Relaxed structures: amorphous Si38Li35B27 oxide

A learned potential made each cell by melting and quenching, and DFT then relaxed it at 0 K.

A cell of the glass, with its volume free (B11Li15O56Si16), relaxed in r2SCAN+rVV10:
98
Lattice="10.369 0 0 0 10.369 0 0 0 10.369" pbc="T T T"
Li 7.595 10.101 0.153
Si 8.238 7.333 0.308
O 2.269 8.131 0.309
B 0.764 0.263 0.692
O 7.854 3.125 0.768
Li 4.886 1.723 0.993
O 3.576 4.948 1.053
O 4.942 9.672 1.053
O 9.864 0.328 1.19
O 8.79 6.056 1.154
O 7.931 8.579 1.215
O 5.562 3.495 1.264
O 1.777 0.745 1.524
B 6.854 3.79 1.466
Li 0.463 5.391 1.517
O 4.439 7.187 2.02
B 8.606 5.223 2.249
Li 1.55 8.08 2.208
Si 4.558 8.749 2.308
O 7.283 4.714 2.407
Si 3.494 5.88 2.367
O 3.835 1.577 2.612
O 1.944 6.197 2.555
Si 9.796 0.156 2.842
Si 2.632 0.502 2.848
O 3.148 9.334 2.933
O 6.096 1.643 2.979
O 9.626 4.879 3.018
Li 7.677 8.645 3.065
O 0.241 9.224 3.234
O 8.234 0.2 3.331
O 10.307 1.608 3.469
B 4.854 1.801 3.511
O 5.632 8.982 3.534
O 4.238 5.26 3.73
Li 1.032 5.176 4.033
Si 7.311 1.341 4.079
Li 9.604 3.319 4.062
B 1.061 1.981 4.188
O 2.007 0.918 4.293
Li 7.177 4.368 4.312
O 8.362 7.507 4.45
Li 10.239 7.74 4.389
O 7.937 2.711 4.523
O 1.25 3.198 4.657
O 4.596 2.01 4.841
Si 4.733 5.979 5.098
O 4.249 7.532 5.148
Si 5.189 8.895 5.135
O 6.462 0.51 5.193
O 6.39 5.941 5.3
O 1.109 6.545 5.262
Li 2.943 2.899 5.699
Si 7.454 7.208 5.691
B 5.239 1.01 5.756
O 4.353 10.132 5.778
Li 2.473 0.104 6.048
O 6.421 8.435 6.093
O 4.117 5.134 6.357
Si 1.107 6.643 6.823
O 7.769 1.412 7.12
O 2.361 1.642 7.126
O 5.37 1.621 7.067
O 8.218 7.055 7.135
O 0.051 1.057 7.253
O 0.324 8.023 7.273
O 0.344 5.382 7.539
B 1.138 1.887 7.594
B 6.58 1.871 7.641
O 2.549 6.819 7.604
Si 3.813 5.841 7.813
Si 8.991 0.74 7.93
Si 9.26 7.999 7.992
O 8.673 9.521 8.027
Li 6.281 8.607 8.103
O 5.128 6.738 8.274
Li 3.846 1.513 8.429
O 0.905 2.956 8.454
O 6.637 2.653 8.778
Si 0.143 4.386 8.795
O 8.917 4.044 8.895
O 3.506 4.816 8.99
B 5.968 6.261 9.289
O 5.933 9.996 9.32
O 8.827 1.404 9.423
O 9.388 7.494 9.515
O 3.53 9.817 9.47
Si 8.059 2.855 9.564
O 6.913 7.136 9.696
Li 2.224 3.43 9.817
O 5.852 5.042 9.841
O 1.167 10.103 9.877
O 3.943 2.626 9.996
B 2.341 9.271 10.016
B 4.825 9.771 10.005
O 0.85 4.856 10.14
Li 2.209 6.258 10.173
Si 4.541 4.101 10.348

A cell of the glass, with its volume free (B12Li14O57Si16), relaxed in r2SCAN+rVV10:
99
Lattice="10.4424 0 0 0 10.4424 0 0 0 10.4424" pbc="T T T"
Li 3.32 4.029 0.341
O 0.736 7.805 0.252
O 2.454 1.968 0.528
Li 3.073 9.678 0.527
O 4.423 0.612 0.813
Li 6.31 0.469 1.033
B 3.71 1.713 1.046
B 1.189 2.58 1.012
O 7.531 6.492 0.973
O 0.169 1.549 1.249
O 9.016 4.387 1.211
B 7.066 7.841 1.227
O 2.402 5.346 1.295
Li 3.54 6.962 1.394
B 1.159 8.078 1.503
O 8.263 8.638 1.519
O 4.251 2.862 1.688
O 6.401 4.273 1.715
Si 7.753 5.168 1.852
O 2.4 8.44 1.905
O 1.336 3.401 2.236
B 1.719 4.726 2.245
O 6.015 7.86 2.303
B 0.176 0.803 2.367
Si 5.609 3.135 2.515
O 6.485 1.765 2.604
O 0.194 7.969 2.569
O 9.596 10.402 2.674
Si 9.277 8.82 2.773
O 1.241 0.983 3.223
B 5.891 8.794 3.274
O 6.777 9.867 3.253
O 1.381 5.399 3.436
O 8.047 5.383 3.434
Li 1.589 8.001 3.922
Si 6.759 0.882 3.966
Li 0.906 2.728 3.979
B 1.902 0.11 4.087
O 3.261 0.445 4.112
O 5.372 3.486 4.061
O 8.716 8.327 4.204
O 4.906 8.789 4.268
O 8.07 1.435 4.673
O 3.679 5.288 4.687
Si 2.075 5.14 4.857
O 1.333 9.646 4.854
Si 7.787 5.341 5.037
Si 4.367 10.147 5.024
O 5.589 0.786 5.087
Si 4.991 4.538 5.236
O 6.211 5.588 5.368
O 1.74 3.709 5.499
B 8.86 7.859 5.475
O 10.267 2.291 5.608
O 8.157 3.894 5.655
O 1.604 6.463 5.702
O 8.632 6.525 5.754
Si 8.673 2.37 5.865
Li 0.608 0.381 6.26
B 0.875 2.944 6.533
O 9.214 8.697 6.499
O 3.753 10.067 6.519
O 4.736 3.662 6.576
Li 3.34 1.832 6.662
O 1.567 1.925 7.154
Si 2.155 6.708 7.204
O 8.26 1.689 7.278
O 0.157 3.927 7.376
O 3.65 6.132 7.37
O 2.199 8.267 7.545
O 7.262 8.576 7.811
B 8.648 8.69 7.782
Si 3.318 9.395 7.962
Si 4.972 3.24 8.155
B 0.179 4.971 8.195
O 1.147 5.976 8.244
O 4.198 1.885 8.39
O 6.543 3.186 8.482
O 4.797 9.016 8.563
O 5.881 6.561 8.674
Si 7.62 1.996 8.767
Li 2.257 1.605 8.94
Si 4.361 6.025 8.861
Si 6.144 8.147 8.898
O 9.374 8.822 8.894
O 4.356 4.406 9.149
O 2.511 10.166 9.086
O 9.669 5.147 9.213
Li 0.845 8.972 9.19
Li 5.061 0.541 9.381
O 7.011 0.748 9.57
O 8.776 2.644 9.676
O 3.566 6.839 9.94
Li 9.451 7.219 10.144
Li 8.235 9.742 10.147
Si 9.627 3.857 10.248
Li 1.771 6.317 10.216
O 0.737 3.435 10.366
O 6.547 8.484 10.432

A cell of the glass, with its volume free (B11Li15O56Si16), relaxed in r2SCAN+rVV10:
98
Lattice="10.599 0 0 0 10.599 0 0 0 10.599" pbc="T T T"
O 7.592 1.397 0.004
O 1.486 2.557 0
O 7.69 5.928 0.161
Si 9.281 6.151 0.341
Li 2.702 8.162 0.463
Li 10.297 3.327 0.672
Li 5.045 10.006 0.747
O 2.755 6.42 0.815
O 4.032 4.135 0.854
Li 2.92 2.474 1.262
O 3.236 0.583 1.439
B 7.852 1.29 1.396
Li 6.251 7.753 1.456
Si 3.667 5.521 1.696
O 8.384 10.501 1.69
O 8.945 2.259 1.816
O 9.422 6.305 1.951
O 6.615 1.566 2.141
O 5.079 6.228 2.171
O 2.448 9.07 2.296
B 2.754 10.46 2.426
O 5.332 9.164 2.524
O 10.529 9.211 2.546
O 6.744 4.234 2.619
O 0.925 6.888 2.878
B 10.189 6.613 3.006
Si 9.225 10.035 2.995
Si 6.585 2.726 3.243
O 3.05 5.106 3.154
Si 6.197 5.644 3.192
Si 1.229 8.457 3.235
O 7.188 6.911 3.273
Si 9.239 2.243 3.421
O 2.396 2.702 3.616
O 2.407 0.328 3.71
O 10.247 3.486 3.673
B 5.024 8.876 3.708
O 9.809 0.758 3.799
O 8.353 9.121 3.992
O 7.869 2.505 4.233
B 2.211 1.53 4.321
O 5.304 2.758 4.253
Si 2.532 4.179 4.318
O 9.6 6.779 4.268
Si 8.137 7.567 4.455
O 5.657 5.336 4.697
O 1.353 8.61 4.811
B 0.138 3.661 4.944
O 4.719 8.566 4.897
O 1.139 4.618 5.046
Li 0.863 10.329 5.327
Si 5.147 3.95 5.363
O 1.778 1.507 5.608
O 3.541 4.103 5.601
Li 2.997 8.102 5.704
Li 0.485 6.726 5.798
O 7.535 7.454 5.891
O 10.373 2.854 5.953
Li 5.907 8.199 6.45
B 0.717 1.918 6.576
O 5.891 3.679 6.729
O 10.579 0.632 6.828
O 2.148 6.59 6.757
Li 2.466 4.708 7.281
Li 8.03 6.458 7.334
O 9.887 6.238 7.72
O 1.295 2.501 7.785
B 2.296 7.344 7.836
O 3.191 8.418 7.753
O 10.447 8.799 7.867
O 7.472 2.183 8.112
Si 6.499 3.477 8.211
Si 10.357 10.358 8.16
O 5.404 8.754 8.327
Li 9.504 4.552 8.637
O 7.4 4.777 8.623
Si 10.471 7.363 8.676
B 4.07 8.888 8.743
O 8.874 0.003 8.832
O 7.027 7.143 8.785
O 3.1 4.74 8.995
O 1.49 7.22 8.999
Si 8.396 1.52 9.246
O 0.84 0.365 9.255
Si 0.814 2.056 9.275
O 5.3 3.214 9.26
B 6.342 8.252 9.269
O 9.77 2.423 9.353
B 6.87 5.891 9.565
Si 4.406 4.483 9.836
O 5.473 5.716 9.871
O 3.684 9.348 9.93
Li 1.72 5.499 10.095
O 9.712 7.571 10.138
Li 2.545 0.17 10.331
O 10.256 5.015 10.38
O 6.517 8.794 10.477
Li 8.292 9.422 10.589

A cell of the glass, with its volume free (B11Li15O56Si16), relaxed in r2SCAN+rVV10:
98
Lattice="10.5101 0 0 0 10.5101 0 0 0 10.5101" pbc="T T T"
O 7.109 8.402 0.125
O 7.737 0.212 0.321
O 2.447 2.097 0.325
O 3.651 6.909 0.292
B 2.349 7.393 0.336
Li 2.779 0.344 0.745
Li 5.861 7.099 0.942
O 8.609 6.508 0.996
Si 8.031 2.905 1.109
O 4.485 9.988 1.124
O 1.022 10.354 1.165
B 8.54 0.382 1.415
Li 0.836 1.815 1.424
O 1.984 8.139 1.42
O 9.048 1.673 1.548
O 6.525 2.429 1.527
Li 2.809 3.579 1.55
B 1.132 9.182 1.789
O 8.524 4.15 1.952
O 2.36 5.278 2.195
Si 8.838 5.688 2.372
O 8.727 9.981 2.385
Li 3.866 6.362 2.511
O 0.72 3.218 2.618
B 6.06 2.406 2.825
O 5.669 7.089 2.778
O 10.348 5.776 2.88
Li 4.72 10.3 2.913
Si 1.099 4.725 2.998
O 4.895 1.787 3.147
O 0.559 8.96 3.063
O 7.813 6.204 3.482
Li 9.64 2.721 3.583
B 6.684 6.986 3.634
Si 9.746 9.731 3.635
O 6.83 3.034 3.789
O 3.948 3.771 4.012
Li 2.23 7.992 4.018
O 3.643 9.456 4.297
O 10.097 0.69 4.357
B 4.244 2.387 4.364
O 3.495 6.506 4.463
Li 4.731 7.9 4.513
O 1.564 4.734 4.626
O 9.028 8.785 4.694
O 3.138 1.588 4.778
Si 3.179 4.98 4.791
O 6.618 7.704 4.845
B 6.367 3.158 5.082
O 9.432 3.824 5.073
Si 3.073 0.052 5.284
O 6.873 10.292 5.328
B 0.49 0.738 5.401
O 5.277 2.421 5.487
Si 7.566 8.898 5.477
O 1.447 10.286 5.477
Li 0.608 3.689 5.794
O 6.915 4.01 5.983
Si 8.502 4.4 6.194
O 0.425 1.734 6.371
O 3.576 4.663 6.393
O 8.584 5.991 6.473
Li 6.275 0.884 6.596
O 3.659 10.494 6.841
O 7.967 8.466 7.019
Li 4.75 3.248 7.149
B 3.194 5.52 7.395
O 1.874 5.873 7.47
Si 8.821 7.188 7.506
O 10.398 7.529 7.636
O 8.895 3.773 7.677
O 2.344 8.411 7.657
Si 0.725 1.669 7.993
O 7.185 1.709 8.036
Si 2.784 9.901 8.066
Si 1.359 7.243 8.188
O 4.134 5.956 8.283
O 1.398 0.233 8.364
O 1.677 2.896 8.406
Si 8.434 2.494 8.565
O 4.255 2.392 8.747
O 9.827 1.618 8.81
O 8.328 6.75 9.01
Li 5.807 1.571 9.269
Si 2.951 2.868 9.526
O 3.467 9.873 9.52
O 5.813 10.111 9.649
Li 7.397 5.154 9.671
O 1.494 7.15 9.797
Si 4.245 5.634 9.892
Li 0.177 10.157 9.943
O 8.077 3.219 10.034
O 3.2 4.401 10.098
O 9.715 8.721 10.267
B 4.598 9.943 10.331
O 5.74 5.489 10.369
Si 8.593 7.664 10.381
B 6.911 9.725 10.388

A cell of the glass, with its volume free (B12Li14O57Si16), relaxed in r2SCAN+rVV10:
99
Lattice="10.5776 0 0 0 10.5776 0 0 0 10.5776" pbc="T T T"
B 8.424 7.071 0.034
O 1.991 2.944 0.069
O 1.051 8.827 0.083
Si 6.024 5.617 0.358
Si 1.11 10.365 0.462
O 6.492 4.058 0.552
O 7.231 6.593 0.619
Li 0.717 7.015 0.767
Li 9.52 9.099 0.809
O 4.153 2.744 0.852
O 3.898 8.444 0.925
Si 4.065 10.07 0.931
Si 5.777 2.653 0.977
O 2.591 0.177 1.138
O 9.4 7.218 1.134
O 10.426 0.093 1.467
O 4.936 5.975 1.49
O 2.525 6.436 1.873
Si 3.99 7.184 1.937
O 5.129 10.553 2.029
Li 2.691 2.101 2.146
O 6.208 2.212 2.443
B 9.002 7.076 2.464
O 1.672 3.847 2.674
B 10.372 0.618 2.838
B 0.449 3.133 2.828
O 0.665 1.804 2.886
Li 8.118 2.709 2.862
Si 1.811 5.439 2.928
O 9.834 3.786 2.973
O 8.597 5.89 3.019
O 0.329 6.024 2.963
O 8.946 0.992 3.176
O 9.082 8.255 3.172
Si 5.421 0.828 3.44
O 4.366 7.681 3.403
B 9.761 5.194 3.462
O 4.089 1.762 3.745
O 0.295 10.17 3.763
B 8.119 0.455 4.157
O 6.839 0.884 4.303
Si 9.768 9.14 4.341
O 2.449 5.691 4.409
O 4.834 10.088 4.435
Si 4.907 8.525 4.685
O 3.755 3.768 4.82
B 3.606 2.378 4.904
O 9.987 5.178 4.91
O 8.578 10.036 4.985
O 6.35 7.902 5.102
Li 0.785 6.457 5.203
B 3.248 4.919 5.255
O 10.408 8.142 5.449
Li 2.526 10.563 5.823
O 3.028 1.772 5.924
O 3.866 8.211 5.905
Si 9.096 5.017 6.241
O 7.835 6.009 6.199
O 8.783 3.429 6.344
O 3.477 5.438 6.487
Si 6.861 7.253 6.496
Li 10.556 2.502 6.809
O 1.747 7.268 6.775
Si 3.374 7.033 6.916
Si 0.624 8.464 6.875
O 1.117 9.954 6.96
O 5.561 6.687 7.286
O 10.124 5.416 7.433
O 7.56 8.375 7.446
B 8.398 2.698 7.539
O 9.13 1.574 7.745
Li 2.847 2.399 7.66
Li 10.44 0.265 8.09
O 10.282 7.966 8.115
O 1.116 2.942 8.213
O 7.524 3.259 8.402
O 3.668 7.155 8.511
Li 5.683 3.888 8.567
Si 10.289 6.426 8.71
B 5.135 6.908 8.692
Li 2.07 4.634 8.806
Si 7.12 8.789 8.957
O 3.828 3.254 9.084
O 6.867 10.404 9.072
O 5.75 8.036 9.301
O 5.392 5.675 9.446
Li 8.328 1.778 9.55
O 1.039 6.133 9.552
O 8.919 6.176 9.571
Li 2.211 7.711 9.625
O 0.852 0.781 9.748
Si 0.685 2.466 9.697
Li 8.582 4.207 9.805
B 5.946 0.452 9.86
O 8.251 8.464 10.075
O 4.678 10.547 10.074
O 9.849 2.898 10.278
B 3.341 2.985 10.292
O 6.396 1.607 10.446

A cell of the glass, with its volume free (B11Li15O56Si16), relaxed in r2SCAN+rVV10:
98
Lattice="10.4984 0 0 0 10.4984 0 0 0 10.4984" pbc="T T T"
Li 4.438 9.861 0.04
B 1.788 8.77 0.314
O 8.929 2.678 0.364
O 10.159 0.656 0.5
Li 1.933 1.196 0.537
B 0.005 5.64 0.578
O 0.425 8.622 0.598
O 2.51 9.851 0.634
O 9.238 6.142 0.837
O 8.408 9.174 0.897
Si 7.7 5.628 0.967
O 6.562 2.114 1.157
O 3.902 2.223 1.264
Li 2.855 6.283 1.309
Si 9.85 9.676 1.262
B 3.292 3.475 1.532
O 3.877 4.644 1.59
O 0.925 5.419 1.597
Li 6.653 9.224 1.574
O 5.178 10.448 1.628
Si 7.937 2.816 1.654
O 6.816 6.77 1.686
O 1.911 3.222 1.763
Si 5.22 1.498 1.916
O 7.648 4.36 1.99
B 0.945 4.127 2.102
Li 3.565 9.232 2.343
O 10.324 3.722 2.766
O 2.917 7.466 2.816
O 10.156 9.869 2.836
O 8.662 2.071 2.908
Li 4.843 5.199 3.105
B 9.958 2.472 3.2
Si 6.99 7.084 3.312
O 6.226 8.523 3.431
O 5.405 2.046 3.453
O 8.569 7.308 3.537
O 0.356 1.682 3.821
O 2.035 10.114 3.931
Si 0.471 0.076 4.009
Si 2.141 6.968 4.102
O 2.218 5.323 4.219
O 6.31 5.944 4.2
O 0.577 7.382 4.246
O 4.556 9.878 4.254
O 4.133 4.025 4.548
B 5.554 8.946 4.585
Li 7.741 4.651 4.695
Si 9.592 6.928 4.749
Si 4.61 2.489 4.792
O 3.275 1.59 4.989
Si 3.247 10.478 4.952
B 2.962 4.575 5.084
O 9.342 5.463 5.24
O 2.883 7.475 5.499
O 0.018 10.273 5.517
O 7.903 3.122 5.765
O 5.791 8.516 5.81
O 9.221 8.051 5.948
Li 5.82 6.598 6.001
O 5.426 2.284 6.147
Li 9.49 3.918 6.303
O 2.664 4.344 6.367
O 3.101 9.911 6.469
Si 10.196 9.14 6.642
Si 6.925 2.434 6.77
Si 2.625 8.354 6.822
O 0.641 3.223 6.899
B 1.345 4.339 6.889
O 7.243 0.888 7.235
O 1.073 8.526 7.203
O 0.875 5.568 7.349
Li 5.61 9.678 7.304
Li 7.971 7.547 7.396
Li 1.214 1.664 7.515
O 6.679 6.07 7.625
O 9.515 10.021 7.817
O 3.517 7.835 8.048
O 6.729 3.329 8.185
O 8.949 4.653 8.151
Si 7.998 10.373 8.279
Si 7.346 4.86 8.425
Si 10.155 5.763 8.414
O 7.101 9.077 8.424
O 9.458 7.176 8.525
B 3.601 1.196 8.993
O 2.39 1.533 9.002
Li 6.117 7.506 8.996
O 4.8 0.792 9.079
B 3.554 7.832 9.46
O 8.196 0.89 9.566
Li 6.37 1.944 9.609
O 0.383 5.318 9.834
O 7.111 5.203 10.03
O 2.327 7.667 10.132
O 4.7 8.029 10.081
Li 9.215 7.898 10.17
B 9.131 1.375 10.436
